Relaxed point defects in AsSb3S4Br4 (P1)

Each is one defect in a periodic cell, named by the atoms that it adds and removes. Nearby atoms may have rearranged, and its site needn't be the most stable one. Unless it was free, the lattice is the bulk crystal's, which may come from another functional.

Br in place of one As atom (As3Br17S16Sb12, charge -3, atomic moments summing to 0.7 μB), loosely relaxed in r2SCAN+rVV10:
48
Lattice="-8.2396 -7.8412 0.0424 -8.3954 8.0039 0.0017 0.1044 -7.8977 -9.6557" pbc="T T T"
S -9.554 -11.62 -9.2
S -9.622 -7.746 -9.23
S -9.624 -3.849 -9.185
S -1.019 -7.8 -9.097
As -7.355 -11.601 -8.589
As -7.465 -3.655 -8.479
As -7.513 -7.64 -8.443
Br -4.117 -9.806 -7.962
Br -4.166 -5.85 -7.967
Br -12.382 -9.743 -7.91
Br -12.362 -5.754 -7.929
Br -6.977 0.247 -7.819
Br -8.449 -9.603 -6.523
Br -8.399 -5.946 -6.528
Br -0.465 -5.398 -6.452
Br -8.625 -2.26 -6.47
Sb -11.287 -7.769 -6.144
Sb -3.064 -7.773 -6.141
Sb -2.95 -3.878 -6.128
Sb -11.351 -3.776 -6.13
S -5.432 -7.82 -5.309
S -13.764 -3.833 -5.282
S -5.44 -3.839 -5.279
S -5.43 0.068 -5.292
S -11.149 -1.768 -4.363
S -11.02 -5.767 -4.341
S -2.8 -5.834 -4.342
S -2.724 -1.865 -4.344
Sb -5.154 -5.796 -3.571
Sb -5.082 -1.887 -3.554
Sb -13.487 -1.832 -3.562
Sb -13.368 -5.803 -3.532
Br -8.259 -3.674 -3.19
Br -8.209 0.143 -3.226
Br -8.225 3.975 -3.132
Br -7.96 -7.795 -2.913
Br -3.954 -3.868 -1.676
Br -12.314 -3.756 -1.658
Br -4.011 0.119 -1.644
Br -12.486 0.185 -1.642
Sb -9.335 -1.839 -1.404
Sb -9.35 2.171 -1.355
Sb -9.203 -5.839 -1.084
Sb -0.958 -1.782 -1.102
S -6.914 -5.348 -0.414
S -7.061 -1.757 -0.402
S -7.087 2.026 -0.363
S -7.044 5.777 -0.37

Br in place of one S atom (As4Br17S15Sb12, charge +1), loosely relaxed in r2SCAN+rVV10:
48
Lattice="-8.2396 -7.8412 0.0424 -8.3954 8.0039 0.0017 0.1044 -7.8977 -9.6557" pbc="T T T"
S -9.528 -11.674 -9.166
S -9.568 -7.75 -9.171
S -1.227 -7.726 -9.183
S -9.504 -3.717 -9.16
As -7.321 -11.525 -8.626
As -15.731 -7.214 -8.393
As -7.37 -3.26 -8.408
As -7.572 -7.802 -8.112
Br -4.158 -9.853 -7.986
Br -12.578 -5.83 -7.954
Br -12.501 -9.832 -7.946
Br -4.156 -5.884 -7.941
Br -8.281 -9.678 -6.557
Br -8.325 -6.014 -6.554
Br -8.317 -1.883 -6.592
Br -8.372 2.056 -6.588
Sb -3.069 -7.822 -6.159
Sb -3.124 -3.859 -6.181
Sb -11.479 -3.772 -6.182
Sb -11.419 -7.746 -6.124
S -5.397 -7.862 -5.271
S -5.438 -3.916 -5.268
S -13.791 -3.814 -5.27
S -5.515 0.021 -5.283
S -2.677 -5.883 -4.4
S -11.048 -5.801 -4.395
S -11.053 -1.853 -4.402
S -2.726 -1.875 -4.4
Sb -5.044 -1.908 -3.555
Sb -4.991 -5.884 -3.528
Sb -13.365 -5.809 -3.526
Sb -13.37 -1.83 -3.536
Br -8.18 -3.895 -3.132
Br -8.195 0.087 -3.091
Br -8.267 4.093 -3.123
Br -8.074 -7.764 -3.015
Br -3.85 -3.943 -1.651
Br -12.255 -3.828 -1.663
Br -4.01 0.088 -1.665
Br -12.294 0.14 -1.642
Sb -9.387 -5.639 -1.334
Sb -9.343 -1.721 -1.318
Sb -1.004 -1.737 -1.279
Sb -9.366 2.324 -1.31
S -7.017 -5.671 -0.374
S -7.011 -1.893 -0.399
Br -6.898 2.094 -0.437
S -7.069 6.17 -0.381

Br in place of one S atom (As4Br17S15Sb12, charge -1), loosely relaxed in r2SCAN+rVV10:
48
Lattice="-8.2396 -7.8412 0.0424 -8.3954 8.0039 0.0017 0.1044 -7.8977 -9.6557" pbc="T T T"
S -9.471 -11.669 -9.155
Br -9.892 -7.792 -9.249
S -1.225 -7.834 -9.171
S -9.604 -3.751 -9.178
As -7.427 -3.495 -8.473
As -7.335 -11.274 -8.412
As -15.715 -7.35 -8.374
As -6.902 -7.051 -8.159
Br -4.154 -9.875 -7.974
Br -12.545 -5.785 -7.962
Br -3.815 -5.779 -7.993
Br -12.489 -9.852 -7.912
Br -8.422 1.991 -6.553
Br -8.334 -9.847 -6.5
Br -8.336 -5.916 -6.492
Br -8.47 -1.888 -6.539
Sb -11.466 -3.765 -6.195
Sb -3.043 -3.819 -6.172
Sb -3.006 -7.813 -6.096
Sb -11.378 -7.716 -6.082
S -5.406 -7.853 -5.341
S -13.789 -3.874 -5.309
S -5.406 -3.872 -5.331
S -5.512 0.073 -5.304
S -2.752 -5.896 -4.357
S -11.044 -5.792 -4.364
S -11.14 -1.831 -4.369
S -2.771 -1.815 -4.348
Sb -5.126 -5.886 -3.605
Sb -5.116 -1.905 -3.557
Sb -13.49 -1.819 -3.554
Sb -13.399 -5.791 -3.539
Br -8.111 -7.856 -3.072
Br -8.14 -3.905 -3.105
Br -8.255 4.024 -3.123
Br -8.157 0.143 -3.033
Br -4.034 -3.895 -1.703
Br -12.308 -3.768 -1.668
Br -12.573 0.125 -1.747
Br -4.074 0.094 -1.613
Sb -9.262 -1.889 -1.368
Sb -1.017 -1.861 -1.289
Sb -9.409 2.241 -1.318
Sb -9.299 -5.773 -1.196
S -7.1 6.047 -0.372
S -6.986 -5.861 -0.312
S -7.017 -1.839 -0.332
S -7.072 2.246 -0.184
